Relaxed structures: I41/amd YSi2(001) on R-3m RbTmO2(0001)

9 cells of YSi2(001) on 14 of RbTmO2(0001), with [010] along [10-10]; the film is strained by +4.2% and −4.2% in the plane and +0.3% along its normal. The learned potential PET-MAD placed the film on the substrate, for up to three pairs of terminations. DFT then relaxed up to 6 Å on each side of the interface, with the rest of the substrate held and the rest of the film rigid, and the same atoms of each slab alone.

The interface (84 O, 42 Rb, 72 Si, 42 Tm and 36 Y atoms), relaxed in r2SCAN+rVV10:
276
Lattice="0 -11.7893 0 11.9115 2.9473 0 0 0 50.4" pbc="T T F"
Rb 1.575 -8.917 7.55
Rb 8.382 -8.917 7.55
Rb 6.68 -5.97 7.55
Rb 4.979 -3.022 7.55
Rb 11.785 -3.022 7.55
Rb 3.277 -0.075 7.55
Rb 10.084 -0.075 7.55
O 3.34 -9.859 9.398
O 1.638 -6.911 9.398
O 8.445 -6.911 9.398
O 6.743 -3.964 9.398
O 5.041 -1.016 9.398
O 11.848 -1.017 9.398
O 10.146 1.931 9.398
O 0.04 -9.797 9.503
O 6.847 -9.797 9.503
O 5.145 -6.85 9.503
O 3.443 -3.903 9.503
O 10.25 -3.903 9.503
O 1.742 -0.956 9.503
O 8.548 -0.955 9.503
Tm 3.408 -7.854 10.509
Tm 10.215 -7.854 10.509
Tm 1.707 -4.907 10.509
Tm 8.513 -4.907 10.509
Tm 0.005 -1.96 10.509
Tm 6.811 -1.96 10.509
Tm 5.11 0.988 10.509
Tm 1.688 -10.812 10.657
Tm 6.793 -7.865 10.657
Tm 5.092 -4.917 10.657
Tm 11.898 -4.917 10.657
Tm 3.39 -1.97 10.657
Tm 10.197 -1.97 10.657
Tm 8.495 0.977 10.657
O 5.067 -8.861 11.748
O 3.365 -5.914 11.748
O 10.172 -5.914 11.748
O 1.664 -2.966 11.748
O 8.47 -2.966 11.748
O 6.769 -0.019 11.748
O 11.873 2.928 11.748
O 1.724 -8.825 11.801
O 8.53 -8.825 11.801
O 0.022 -5.878 11.801
O 6.829 -5.878 11.801
O 5.127 -2.93 11.801
O 3.425 0.017 11.801
O 10.232 0.017 11.801
Rb 0 -9.824 13.853
Rb 3.403 -9.824 13.853
Rb 6.806 -9.824 13.853
Rb 1.702 -6.877 13.853
Rb 5.105 -6.877 13.853
Rb 8.508 -6.877 13.853
Rb 0 -3.93 13.853
Rb 3.403 -3.93 13.853
Rb 6.806 -3.93 13.853
Rb 10.21 -3.93 13.853
Rb 1.702 -0.982 13.853
Rb 5.105 -0.982 13.853
Rb 8.508 -0.982 13.853
Rb 10.21 1.965 13.853
O 1.702 -10.807 15.96
O 0 -7.86 15.96
O 3.403 -7.86 15.96
O 6.806 -7.859 15.96
O 10.21 -7.859 15.96
O 1.702 -4.912 15.96
O 5.105 -4.912 15.96
O 8.508 -4.912 15.96
O 0 -1.965 15.96
O 3.403 -1.965 15.96
O 6.806 -1.965 15.96
O 10.21 -1.965 15.96
O 5.105 0.982 15.96
O 8.508 0.982 15.96
Tm 1.702 -8.842 17.083
Tm 5.105 -8.842 17.083
Tm 8.508 -8.842 17.083
Tm 0 -5.895 17.083
Tm 3.403 -5.895 17.083
Tm 6.806 -5.895 17.083
Tm 10.21 -5.895 17.083
Tm 1.702 -2.947 17.083
Tm 5.105 -2.947 17.083
Tm 8.508 -2.947 17.083
Tm 0 0 17.083
Tm 3.403 0 17.083
Tm 6.806 0 17.083
Tm 10.21 0 17.083
O 0 -9.824 18.206
O 3.403 -9.824 18.206
O 6.807 -9.824 18.206
O 1.702 -6.877 18.206
O 5.105 -6.877 18.206
O 8.508 -6.877 18.206
O 0 -3.93 18.206
O 3.403 -3.93 18.206
O 6.807 -3.93 18.206
O 10.21 -3.93 18.206
O 1.702 -0.982 18.206
O 5.105 -0.982 18.206
O 8.508 -0.982 18.206
O 10.21 1.965 18.206
Rb 1.702 -10.807 20.313
Rb 0 -7.86 20.313
Rb 3.403 -7.86 20.313
Rb 6.806 -7.859 20.313
Rb 10.21 -7.859 20.313
Rb 1.702 -4.912 20.313
Rb 5.105 -4.912 20.313
Rb 8.508 -4.912 20.313
Rb 0 -1.965 20.313
Rb 3.403 -1.965 20.313
Rb 6.806 -1.965 20.313
Rb 10.21 -1.965 20.313
Rb 5.105 0.982 20.313
Rb 8.508 0.982 20.313
O 0.031 -11.774 22.422
O 1.679 -8.851 22.371
O 8.488 -8.855 22.37
O 5.133 -8.821 22.42
O 3.43 -5.877 22.43
O 6.78 -5.906 22.377
O 10.238 -5.875 22.42
O 5.082 -2.962 22.38
O 11.887 -2.959 22.38
O 1.732 -2.931 22.432
O 8.534 -2.929 22.433
O 3.38 -0.016 22.376
O 6.84 0.012 22.427
O 10.187 -0.016 22.38
Tm 3.41 -9.817 23.479
Tm 1.707 -6.871 23.491
Tm 8.516 -6.872 23.479
Tm 0.007 -3.926 23.493
Tm 6.812 -3.925 23.495
Tm 5.115 -0.981 23.488
Tm 10.219 1.968 23.483
Tm 6.8 -9.83 23.61
Tm 5.089 -6.886 23.61
Tm 11.899 -6.884 23.599
Tm 3.391 -3.935 23.621
Tm 10.196 -3.936 23.619
Tm 1.693 -0.989 23.622
Tm 8.496 -0.99 23.624
O 3.353 -7.891 24.573
O 10.169 -7.883 24.56
O 1.656 -4.939 24.576
O 8.461 -4.944 24.569
O 6.757 -1.992 24.58
O 5.066 0.963 24.553
O 11.865 0.959 24.571
O 1.758 -10.772 24.654
O 0.05 -7.829 24.657
O 6.865 -7.832 24.653
O 5.158 -4.883 24.666
O 3.463 -1.929 24.669
O 10.267 -1.933 24.67
O 8.567 1.02 24.663
Rb 1.726 -8.813 26.563
Rb 8.653 -8.768 26.579
Rb 6.888 -5.881 26.553
Rb 0.108 -5.833 26.601
Rb 5.191 -2.903 26.616
Rb 3.572 0.12 26.56
Rb 10.317 0.078 26.588
Si 10.909 -5.321 29.837
Si 2.963 -4.663 29.848
Si 6.933 -1.058 29.849
Si 10.904 2.543 29.846
Si 6.921 -8.916 29.866
Si 2.984 -8.596 29.889
Si 6.924 -4.971 29.906
Si 10.909 -1.395 29.887
Si 2.962 -0.749 29.901
Y 0.983 -10.401 31.024
Y 8.915 -7.11 31.024
Y 4.949 -6.787 31.037
Y 0.987 -6.47 31.035
Y 8.921 -3.188 31.023
Y 4.946 -2.859 31.044
Y 0.977 -2.536 31.03
Y 8.916 0.74 31.03
Y 4.951 1.065 31.036
Si 10.909 -5.321 32.133
Si 2.962 -4.662 32.143
Si 6.936 -1.061 32.143
Si 10.899 2.545 32.138
Si 6.938 -8.918 32.153
Si 2.965 -8.597 32.17
Si 6.935 -4.985 32.183
Si 10.905 -1.391 32.167
Si 2.962 -0.734 32.18
Si 8.922 -9.082 33.376
Si 4.955 -8.758 33.381
Si 0.973 -8.431 33.377
Si 8.934 -5.156 33.376
Si 4.939 -4.824 33.382
Si 0.984 -4.499 33.379
Si 8.915 -1.225 33.377
Si 4.957 -0.898 33.381
Si 0.965 -0.566 33.377
Y 2.962 -10.558 34.579
Y 10.904 -7.282 34.569
Y 6.938 -6.955 34.578
Y 2.961 -6.629 34.575
Y 10.907 -3.354 34.574
Y 6.935 -3.026 34.578
Y 2.963 -2.696 34.578
Y 10.902 0.578 34.574
Y 6.938 0.904 34.573
Si 8.918 -9.083 35.702
Si 4.947 -8.756 35.702
Si 0.977 -8.428 35.702
Si 8.918 -5.154 35.702
Si 4.947 -4.826 35.702
Si 0.977 -4.498 35.702
Si 8.918 -1.224 35.702
Si 4.947 -0.896 35.702
Si 0.977 -0.569 35.702
Si 0.982 -10.392 36.974
Si 8.923 -7.117 36.974
Si 4.953 -6.79 36.974
Si 0.982 -6.463 36.974
Si 8.923 -3.188 36.974
Si 4.953 -2.86 36.974
Si 0.982 -2.533 36.974
Si 8.923 0.742 36.974
Si 4.953 1.07 36.974
Y 6.936 -8.917 38.084
Y 2.965 -8.59 38.084
Y 10.906 -5.315 38.084
Y 6.936 -4.987 38.084
Y 2.965 -4.66 38.084
Y 10.906 -1.385 38.084
Y 6.936 -1.057 38.084
Y 2.965 -0.73 38.084
Y 10.906 2.545 38.084
Si 0.978 -10.39 39.291
Si 8.919 -7.116 39.291
Si 4.948 -6.788 39.291
Si 0.978 -6.461 39.291
Si 8.919 -3.186 39.291
Si 4.948 -2.858 39.291
Si 0.978 -2.531 39.291
Si 8.919 0.744 39.291
Si 4.948 1.071 39.291
Si 2.962 -10.557 40.525
Si 10.903 -7.282 40.525
Si 6.933 -6.954 40.525
Si 2.962 -6.627 40.525
Si 10.903 -3.352 40.525
Si 6.933 -3.025 40.525
Si 2.962 -2.697 40.525
Si 10.903 0.578 40.525
Si 6.933 0.905 40.525
Y 8.916 -9.084 41.721
Y 4.945 -8.756 41.721
Y 0.975 -8.429 41.721
Y 8.916 -5.154 41.721
Y 4.945 -4.826 41.721
Y 0.975 -4.499 41.721
Y 8.916 -1.224 41.721
Y 4.945 -0.897 41.721
Y 0.975 -0.569 41.721
Si 2.957 -10.557 42.82
Si 10.898 -7.282 42.82
Si 6.928 -6.955 42.82
Si 2.957 -6.627 42.82
Si 10.898 -3.353 42.82
Si 6.928 -3.025 42.82
Si 2.957 -2.698 42.82
Si 10.898 0.577 42.82
Si 6.928 0.905 42.82

The strained slab of I41/amd YSi2(001) alone (72 Si and 36 Y atoms), relaxed in r2SCAN+rVV10:
108
Lattice="0 -11.7893 0 11.9115 2.9473 0 0 0 26.88" pbc="T T F"
Si 6.936 -8.918 6.971
Si 2.965 -8.591 6.971
Si 10.906 -5.316 6.971
Si 6.936 -4.989 6.971
Si 2.965 -4.661 6.971
Si 10.906 -1.386 6.971
Si 6.936 -1.059 6.971
Si 2.965 -0.731 6.971
Si 10.906 2.544 6.971
Y 0.981 -10.392 8.101
Y 8.922 -7.117 8.101
Y 4.951 -6.79 8.101
Y 0.981 -6.462 8.101
Y 8.921 -3.187 8.101
Y 4.951 -2.86 8.101
Y 0.981 -2.533 8.101
Y 8.922 0.742 8.101
Y 4.951 1.07 8.101
Si 6.937 -8.919 9.258
Si 2.967 -8.591 9.258
Si 10.908 -5.316 9.258
Si 6.937 -4.989 9.258
Si 2.967 -4.662 9.258
Si 10.908 -1.387 9.258
Si 6.937 -1.059 9.258
Si 2.967 -0.732 9.258
Si 10.908 2.543 9.258
Si 8.923 -9.082 10.481
Si 4.952 -8.754 10.481
Si 0.982 -8.426 10.481
Si 8.922 -5.152 10.481
Si 4.952 -4.824 10.481
Si 0.982 -4.497 10.481
Si 8.923 -1.222 10.481
Si 4.952 -0.894 10.481
Si 0.982 -0.567 10.481
Y 2.968 -10.555 11.682
Y 10.909 -7.281 11.682
Y 6.938 -6.953 11.682
Y 2.968 -6.626 11.682
Y 10.909 -3.351 11.682
Y 6.938 -3.023 11.682
Y 2.968 -2.696 11.682
Y 10.909 0.579 11.682
Y 6.938 0.906 11.682
Si 8.923 -9.082 12.8
Si 4.953 -8.754 12.8
Si 0.982 -8.427 12.8
Si 8.923 -5.152 12.8
Si 4.953 -4.824 12.8
Si 0.982 -4.497 12.8
Si 8.923 -1.222 12.8
Si 4.953 -0.894 12.8
Si 0.982 -0.567 12.8
Si 0.987 -10.39 14.071
Si 8.928 -7.116 14.071
Si 4.958 -6.788 14.071
Si 0.987 -6.461 14.071
Si 8.928 -3.186 14.071
Si 4.958 -2.858 14.071
Si 0.987 -2.531 14.071
Si 8.928 0.744 14.071
Si 4.958 1.071 14.071
Y 6.941 -8.915 15.181
Y 2.971 -8.588 15.181
Y 10.912 -5.313 15.181
Y 6.941 -4.986 15.181
Y 2.971 -4.658 15.181
Y 10.912 -1.383 15.181
Y 6.941 -1.056 15.181
Y 2.97 -0.728 15.181
Y 10.912 2.546 15.181
Si 0.983 -10.389 16.389
Si 8.924 -7.114 16.389
Si 4.954 -6.787 16.389
Si 0.983 -6.459 16.389
Si 8.924 -3.184 16.389
Si 4.954 -2.857 16.389
Si 0.983 -2.529 16.389
Si 8.924 0.746 16.389
Si 4.954 1.073 16.389
Si 2.968 -10.555 17.622
Si 10.909 -7.28 17.622
Si 6.938 -6.953 17.622
Si 2.968 -6.625 17.622
Si 10.909 -3.35 17.622
Si 6.938 -3.023 17.622
Si 2.968 -2.695 17.622
Si 10.909 0.579 17.622
Si 6.938 0.907 17.622
Y 8.921 -9.082 18.819
Y 4.951 -8.754 18.819
Y 0.98 -8.427 18.819
Y 8.921 -5.152 18.819
Y 4.951 -4.825 18.819
Y 0.98 -4.497 18.819
Y 8.921 -1.222 18.819
Y 4.951 -0.895 18.819
Y 0.98 -0.567 18.819
Si 2.962 -10.556 19.918
Si 10.903 -7.281 19.918
Si 6.933 -6.953 19.918
Si 2.962 -6.626 19.918
Si 10.903 -3.351 19.918
Si 6.933 -3.023 19.918
Si 2.962 -2.696 19.918
Si 10.903 0.579 19.918
Si 6.933 0.906 19.918
